Relaxed structures from a DFT study of an O vacancy near the interface of Hf0.5Zr0.5O2/SiO2 on Si(001)

They can include metastable forms and reference structures, such as a clean host or a free molecule. Learned potentials proposed many of the starting structures, and made any amorphous part.

A reaction's end (H5Hf17O129Si122Zr16, charge +1), relaxed in HSE06:
289
Lattice="10.8885 0 0 0 10.8885 0 1.0861 -0.355 38.0228" pbc="T T T"
O 2.868 2.728 0.139
O 8.331 8.113 0.201
Si 4.042 3.853 0.3
Si 9.47 9.269 0.285
Si 1.61 1.731 0.421
Si 2.016 7.061 0.399
Si 4.112 9.395 0.442
Si 7.214 6.974 0.501
Si 7.518 1.802 0.592
Si 9.183 3.574 0.63
Si 2.833 0.057 1.633
Si 0.248 8.149 1.563
Si 8.485 0.016 1.729
Si 5.676 2.78 1.67
Si 3.034 5.461 1.73
Si 8.312 5.388 1.81
Si 5.642 8.191 1.752
Si 0.113 2.758 1.856
Si 4.274 1.381 2.994
Si 9.787 6.795 3.011
Si 1.533 9.536 3.014
Si 1.564 4.156 3.079
Si 4.35 6.801 3.138
Si 7.037 9.569 3.06
Si 9.79 1.293 3.2
Si 6.929 4.106 3.169
Si 5.631 0.025 4.394
Si 2.929 2.74 4.39
Si 8.353 2.706 4.444
Si 0.215 5.487 4.449
Si 2.917 8.188 4.393
Si 8.406 8.165 4.382
Si 5.646 5.465 4.548
Si 0.257 10.836 4.507
Si 1.606 1.373 5.8
Si 6.983 1.363 5.788
Si 4.251 4.081 5.815
Si 9.733 4.09 5.783
Si 1.569 6.845 5.789
Si 7.058 6.836 5.816
Si 4.285 9.542 5.773
Si 9.734 9.497 5.808
Si 8.359 -0.003 7.122
Si 0.21 2.727 7.141
Si 5.636 2.727 7.147
Si 2.906 5.471 7.144
Si 5.659 8.19 7.147
Si 2.95 0.016 7.169
Si 8.392 5.447 7.172
Si 0.205 8.157 7.172
Si 4.311 1.379 8.533
Si 9.713 1.359 8.485
Si 1.556 4.114 8.5
Si 6.997 4.08 8.508
Si 4.289 6.809 8.5
Si 9.742 6.805 8.546
Si 1.567 9.528 8.509
Si 7.022 9.548 8.512
Si 11.052 -0.022 9.838
Si 2.947 2.783 9.845
Si 5.687 0.023 9.879
Si 8.344 2.703 9.863
Si 5.639 5.443 9.866
Si 11.093 5.439 9.896
Si 2.945 8.177 9.868
Si 8.363 8.177 9.882
Si 1.554 1.38 11.085
Si 9.681 4.079 11.21
Si 1.578 6.816 11.229
Si 6.979 6.816 11.22
Si 4.344 9.535 11.209
Si 7.019 1.357 11.297
Si 4.306 4.105 11.28
Si 9.7 9.536 11.273
Si 2.954 0.083 12.414
Si 11.059 2.654 12.455
Si 2.957 5.513 12.62
Si 8.323 5.46 12.571
Si 5.674 8.177 12.635
Si 11.098 8.168 12.585
Si 8.323 -0.042 12.702
Si 5.663 2.729 12.662
Si 1.528 4.041 13.741
Si 1.655 9.599 13.759
Si 4.269 1.311 13.938
Si 9.772 1.32 13.943
Si 9.712 6.808 13.929
Si 6.992 4.131 14.028
Si 4.249 6.921 14.057
Si 6.995 9.474 14.154
Si 2.614 2.501 15.091
Si 10.908 5.178 15.077
Si 0.544 0.173 15.178
Si 8.7 2.974 15.181
Si 3.281 8.779 15.222
Si 5.093 10.398 15.234
Si 5.835 5.771 15.334
Si 8.223 7.838 15.461
O 1.549 1.38 15.61
O 9.813 4.083 15.69
O 7.044 6.764 15.802
H 0.778 5.811 16.179
O 8.115 2.212 16.509
O 3.031 3.254 16.474
H 5.367 -0.067 16.638
O 11.215 10.257 16.6
O 5.082 5.41 16.743
O 2.517 8.674 16.708
O 8.918 8.103 16.943
Si 1.307 9.368 17.551
O 6.422 3.565 17.942
Si 7.8 2.727 17.999
Si 2.529 3.366 18
O 1.014 3.994 18.085
Si 5.251 4.654 18.145
O 9.995 5.937 18.066
Si 9.793 7.54 18.188
O 11.247 8.239 18.223
O 9.161 3.485 18.501
Si 10.446 4.489 18.638
O 2.522 1.927 18.713
O 3.771 4.201 18.665
O 1.976 10.246 18.745
O 7.393 1.503 18.953
O 5.863 5.577 19.34
Si 2.009 0.714 19.624
O 9.029 7.843 19.624
O 6.479 10.087 19.952
O 11.386 1.069 20.101
Si 7.417 0.511 20.202
O 10.668 4.665 20.239
O 8.986 0.087 20.359
Si 6.298 5.229 20.854
O 2.906 0.589 20.964
Si 10.132 0.963 21.072
H 9.627 2.387 21.244
O 7.757 4.602 21.157
Si 9.184 8.111 21.207
Hf 5.911 8.812 21.311
O 5.218 4.19 21.508
O 6.297 6.707 21.545
O 7.064 1.198 21.622
O 10.357 9.059 21.644
Zr 9.653 4.632 21.839
O 3.183 5.776 21.774
O 9.322 6.672 22.044
O 4.069 8.267 21.974
O 7.811 8.623 22.009
O 2.801 3.165 22.3
Si 3.843 4.392 22.291
O 1.465 7.683 22.301
Si 2.947 7.208 22.471
O 10.496 0.529 22.582
O 5.392 10.278 22.612
Hf 3.074 1.074 22.862
O 11.201 4.696 23.191
Zr 11.5 9.269 23.247
O 2.478 10.005 23.32
Zr 7.559 6.719 23.374
Hf 6.582 0.876 23.514
O 4.885 1.94 23.582
O 1.443 1.804 23.787
O 3.823 4.61 23.944
O 6.446 5.077 23.851
O 8.503 2.117 23.952
O 8.824 4.989 23.968
O 3.332 7.234 24.128
O 5.864 7.659 24.12
Zr 4.402 9.233 24.159
Hf 1.806 3.819 24.258
Hf 10.398 1.482 24.441
Zr 10.434 6.043 24.815
O 8.736 7.496 24.83
O 11.46 7.842 24.768
O 6.198 10.214 24.918
O 10.702 10.471 24.913
Zr 7.507 3.685 25.038
Hf 5.031 5.954 25.048
O 3.665 0.358 25.072
O 11.035 3.18 25.446
O 6.628 1.733 25.483
O 1.42 5.517 25.459
Zr 4.573 2.221 25.723
O 2.729 2.981 25.954
O 5.594 4.042 25.976
Hf 2.169 7.339 26.091
O 3.709 8.815 26.079
O 6.733 6.272 26.361
O 8.556 9.764 26.542
O 3.781 6.077 26.593
O 9.821 6.029 26.68
Zr 6.761 -0.251 26.801
Hf 8.298 7.617 26.837
O 1.413 0.768 26.918
O 9.867 1.399 26.898
O 8.019 3.769 26.932
Hf 10.477 10.287 26.945
O 1.321 9.12 26.975
Zr 3.003 10.506 26.962
O 4.74 0.902 27.339
Hf 1.014 2.721 27.299
O 6.514 8.796 27.611
Zr 6.547 4.939 27.95
O 10.009 8.076 28
O 1.924 6.883 28.137
O 7.277 1.147 28.193
O 10.404 3.9 28.256
Hf 8.893 2.46 28.374
O 2.317 3.797 28.399
O 4.965 3.699 28.526
Zr 3.416 5.511 28.592
O 8.074 6.218 28.594
Hf 9.992 5.852 28.805
O 5.266 6.418 28.922
O 2.794 9.751 28.955
O 10.647 10.386 28.981
Zr 0.875 8.532 29.083
Zr 5.644 1.911 29.266
O 0.972 1.9 29.407
O 7.37 3.466 29.428
Hf 5.814 8.356 29.475
O 5.446 10.492 29.68
O 3.778 1.53 29.936
O 11.046 6.969 30.155
O 9.3 1.873 30.273
Hf 2.407 2.992 30.302
O 7.431 8.246 30.447
O 2.927 5.116 30.456
Hf 3.658 10.392 30.592
Zr 10.929 0.532 30.689
O 9.606 4.675 30.799
O 4.45 8.504 30.961
O 0.933 9.375 30.983
O 5.887 2.544 31.302
Zr 7.974 3.277 31.455
O 2.02 0.888 31.664
O 1.095 3.692 31.738
Si 10.625 4.519 32.036
Si 7.759 8.438 32.017
O 3.553 3.4 32.137
O 7.113 4.961 32.139
O 2.443 7.236 32.342
O 9.216 7.877 32.277
Hf 11.199 7.893 32.259
O 9.92 0.155 32.373
O 7.515 9.985 32.383
Si 4.884 2.626 32.594
Zr 2.564 5.206 32.578
O 7.851 1.738 32.665
O 11.28 5.839 32.676
O 6.552 7.622 32.828
O 3.262 9.87 32.759
O 4.319 1.137 32.941
Si 8.439 0.283 33.01
O 4.782 5.985 33.033
Si 2.806 0.506 33.066
O 9.808 3.624 33.144
Hf 4.102 7.981 33.052
Si 6.431 5.97 33.173
O 5.47 3.338 33.931
O 11.21 8.75 34.026
O 1.971 0.81 34.373
O 2.477 5.258 34.514
O 8.272 0.109 34.621
O 7.24 5.863 34.576
Si 10.023 3.46 34.814
O 3.458 7.658 34.896
O 11.546 2.899 35.145
O 8.823 2.53 35.313
O 9.296 7.481 35.326
O 3.516 2.559 35.395
O 9.673 4.932 35.361
Si 1.991 1.968 35.526
Si 5.14 2.82 35.468
Si 2.484 6.509 35.548
Si 10.778 8.171 35.468
O 6.231 1.601 35.596
Si 8.524 6.079 35.566
Si 7.84 1.277 35.653
O 11.864 7.027 35.805
O 5.455 3.816 36.714
O 10.823 9.242 36.708
O 1.902 1.272 36.978
O 2.898 5.932 36.999
O 8.186 0.826 37.146
O 7.893 6.012 37.054
H 10.728 3.623 37.307
H 5.843 9.612 37.251
O 4.109 7.914 37.988

A reaction's end (H5Hf17O129Si122Zr16, charge +1), relaxed in HSE06:
289
Lattice="10.8885 0 0 0 10.8885 0 1.0861 -0.355 38.0228" pbc="T T T"
O 2.87 2.738 0.136
O 8.331 8.123 0.193
Si 4.046 3.86 0.299
Si 9.473 9.276 0.28
Si 1.615 1.738 0.421
Si 2.017 7.068 0.4
Si 4.111 9.404 0.439
Si 7.217 6.982 0.496
Si 7.522 1.81 0.593
Si 9.185 3.583 0.629
Si 2.835 0.065 1.634
Si 0.248 8.157 1.562
Si 8.488 0.024 1.727
Si 5.678 2.787 1.669
Si 3.037 5.469 1.73
Si 5.643 8.199 1.746
Si 8.313 5.397 1.808
Si 0.114 2.768 1.853
Si 4.273 1.392 2.994
Si 9.786 6.806 3.011
Si 1.531 9.546 3.013
Si 1.563 4.167 3.077
Si 4.35 6.813 3.137
Si 7.035 9.579 3.056
Si 9.79 1.304 3.198
Si 6.928 4.117 3.168
Si 5.63 0.036 4.392
Si 8.352 2.717 4.442
Si 2.927 2.752 4.388
Si 0.214 5.498 4.448
Si 2.915 8.2 4.393
Si 8.403 8.177 4.38
Si 0.255 -0.04 4.506
Si 5.645 5.477 4.546
Si 1.602 1.386 5.799
Si 6.98 1.377 5.786
Si 4.247 4.095 5.813
Si 9.729 4.103 5.782
Si 7.054 6.849 5.816
Si 1.565 6.858 5.788
Si 9.729 9.511 5.806
Si 4.282 9.556 5.772
Si 8.354 0.011 7.122
Si 0.206 2.741 7.14
Si 5.632 2.741 7.145
Si 2.902 5.485 7.143
Si 5.655 8.204 7.146
Si 2.945 0.031 7.168
Si 8.387 5.461 7.172
Si 11.088 8.171 7.171
Si 4.305 1.395 8.532
Si 9.706 1.376 8.484
Si 1.55 4.13 8.5
Si 6.989 4.097 8.507
Si 4.282 6.825 8.499
Si 9.734 6.823 8.546
Si 1.561 9.543 8.507
Si 7.016 9.563 8.513
Si 11.044 -0.007 9.835
Si 2.942 2.801 9.845
Si 5.678 0.038 9.878
Si 8.336 2.721 9.86
Si 5.632 5.46 9.867
Si 11.086 5.458 9.894
Si 2.937 8.193 9.866
Si 8.353 8.192 9.886
Si 1.548 1.396 11.08
Si 9.669 4.102 11.204
Si 1.569 6.835 11.23
Si 6.965 6.835 11.228
Si 4.335 9.55 11.209
Si 7.009 1.375 11.293
Si 4.298 4.128 11.283
Si 9.692 9.553 11.273
Si 2.943 0.097 12.412
Si 11.051 2.676 12.44
Si 2.948 5.538 12.625
Si 8.314 5.479 12.575
Si 5.655 8.197 12.646
Si 11.09 8.188 12.588
Si 8.311 -0.024 12.698
Si 5.655 2.748 12.66
Si 1.515 4.058 13.731
Si 1.641 9.623 13.765
Si 4.258 1.329 13.93
Si 9.761 1.348 13.922
Si 9.701 6.832 13.934
Si 6.981 4.149 14.03
Si 4.221 6.953 14.079
Si 6.982 9.498 14.157
Si 2.603 2.518 15.078
Si 10.901 5.197 15.07
Si 0.52 0.205 15.167
Si 8.696 2.992 15.175
Si 5.083 10.429 15.239
Si 5.82 5.79 15.33
Si 3.256 8.827 15.256
Si 8.209 7.862 15.466
O 1.538 1.399 15.61
O 9.808 4.103 15.685
O 7.031 6.784 15.786
H 0.781 5.831 16.164
O 3.041 3.282 16.448
O 8.136 2.205 16.499
H 5.365 -0.024 16.638
O 11.149 10.287 16.578
O 5.087 5.43 16.748
O 2.493 8.78 16.748
O 8.876 8.118 16.962
Si 1.236 9.431 17.566
O 6.412 3.538 17.897
Si 7.804 2.721 17.986
Si 2.532 3.387 17.973
O 1.013 4.009 18.041
O 9.987 5.945 18.031
Si 5.261 4.642 18.132
Si 9.766 7.542 18.191
O 11.209 8.26 18.209
O 9.152 3.504 18.491
Si 10.447 4.5 18.602
O 2.535 1.946 18.675
O 3.772 4.218 18.651
O 1.798 10.334 18.789
O 7.403 1.508 18.954
O 5.907 5.531 19.334
Si 1.946 0.811 19.645
O 9.018 7.798 19.646
O 6.643 10.098 20.021
O 11.424 1.349 20.223
O 10.699 4.687 20.197
Si 7.505 0.585 20.255
O 9.082 0.353 20.515
Si 6.334 5.185 20.849
O 2.922 0.601 20.925
O 7.79 4.569 21.186
Si 9.203 8.041 21.233
Si 10.172 1.342 21.259
Hf 5.971 8.786 21.293
O 5.237 4.161 21.504
O 6.32 6.67 21.53
O 6.995 1.275 21.638
O 10.343 9.035 21.64
O 3.203 5.756 21.75
Zr 9.727 4.476 21.796
O 4.118 8.238 21.96
O 7.828 8.566 22.046
O 9.349 6.62 22.083
O 1.508 7.697 22.235
O 2.8 3.155 22.289
Si 3.854 4.373 22.273
Si 2.976 7.193 22.434
O 10.63 0.495 22.631
O 5.391 10.252 22.59
Hf 3.098 1.05 22.815
H 8.783 2.219 22.879
O 11.245 4.713 23.189
Zr 11.524 9.258 23.19
Zr 7.587 6.65 23.336
O 2.524 9.991 23.296
Hf 6.517 0.835 23.492
O 4.857 1.925 23.579
O 8.518 2.024 23.829
O 1.542 1.782 23.856
O 3.838 4.598 23.93
O 6.443 5.041 23.857
O 8.839 4.891 23.982
O 3.336 7.21 24.103
O 5.88 7.625 24.114
Zr 4.406 9.192 24.141
Hf 1.833 3.821 24.259
Hf 10.56 1.397 24.477
O 11.479 7.807 24.721
Zr 10.444 6.018 24.774
O 8.741 7.432 24.815
O 6.172 10.195 24.925
O 10.789 10.403 24.943
Hf 5.035 5.948 25.041
O 3.679 0.337 25.094
Zr 7.476 3.706 25.073
O 6.677 1.747 25.416
O 11.066 3.151 25.449
O 1.423 5.493 25.47
Zr 4.57 2.196 25.724
O 2.762 2.987 25.976
O 5.593 4.026 25.995
Hf 2.163 7.322 26.072
O 3.709 8.788 26.061
O 6.752 6.229 26.36
O 8.549 9.737 26.477
O 3.787 6.073 26.587
O 9.855 6.031 26.679
Hf 8.318 7.587 26.811
Zr 6.766 10.6 26.795
O 1.416 0.761 26.899
O 9.853 1.354 26.868
O 8.028 3.758 26.947
Zr 3.004 10.485 26.941
O 1.339 9.101 26.971
Hf 10.461 10.227 26.959
O 4.765 0.896 27.335
Hf 1.044 2.71 27.308
O 6.531 8.774 27.61
O 10.019 8.137 27.95
Zr 6.558 4.93 27.977
O 1.92 6.865 28.13
O 7.287 1.121 28.178
O 10.416 3.868 28.246
Hf 8.907 2.422 28.36
O 2.332 3.799 28.405
O 4.979 3.693 28.551
Zr 3.424 5.513 28.587
O 8.104 6.206 28.592
Hf 10.016 5.817 28.787
O 5.283 6.413 28.922
O 2.813 9.732 28.948
O 10.679 10.388 28.984
Zr 0.896 8.525 29.076
Zr 5.661 1.892 29.265
O 1.003 1.893 29.405
O 7.391 3.439 29.426
Hf 5.832 8.351 29.48
O 5.46 10.479 29.678
O 3.796 1.515 29.936
O 11.036 6.97 30.128
O 9.322 1.852 30.261
Hf 2.436 2.989 30.303
O 7.451 8.241 30.446
O 2.938 5.12 30.455
Hf 3.666 10.378 30.588
Zr 10.954 0.527 30.692
O 9.633 4.654 30.786
O 4.465 8.494 30.961
O 0.964 9.364 30.979
O 5.909 2.527 31.303
Zr 7.995 3.265 31.451
O 2.043 0.879 31.665
O 1.119 3.678 31.739
Si 10.648 4.507 32.028
Si 7.778 8.428 32.017
O 3.581 3.399 32.129
O 7.129 4.951 32.129
O 2.46 7.232 32.344
O 9.234 7.865 32.276
Hf 11.217 7.887 32.257
O 9.942 0.142 32.373
O 7.537 9.975 32.387
Si 4.907 2.621 32.594
Zr 2.587 5.202 32.578
O 7.879 1.729 32.659
O 11.301 5.832 32.657
O 6.569 7.611 32.822
O 3.286 9.865 32.76
O 4.338 1.136 32.95
Si 8.462 0.273 33.011
O 4.798 5.977 33.029
Si 2.828 0.5 33.069
O 9.825 3.622 33.138
Hf 4.12 7.976 33.055
Si 6.448 5.959 33.166
O 5.489 3.338 33.93
O 11.223 8.748 34.02
O 1.987 0.805 34.372
O 2.488 5.257 34.514
O 8.29 0.107 34.622
O 7.258 5.852 34.568
Si 10.038 3.459 34.81
O 3.474 7.653 34.896
O 11.56 2.897 35.139
O 8.835 2.53 35.306
O 9.307 7.48 35.318
O 3.53 2.558 35.389
O 9.69 4.932 35.355
Si 2.005 1.966 35.523
Si 5.154 2.82 35.467
Si 2.495 6.508 35.548
Si 10.788 8.172 35.464
O 6.244 1.6 35.591
Si 8.538 6.076 35.562
Si 7.854 1.278 35.651
O 11.876 7.029 35.799
O 5.466 3.817 36.712
O 10.831 9.244 36.701
O 1.911 1.274 36.976
O 2.904 5.933 37.001
O 7.905 6.013 37.047
O 8.197 0.832 37.145
H 5.838 9.621 37.247
H 10.727 3.63 37.304
O 4.106 7.924 37.985
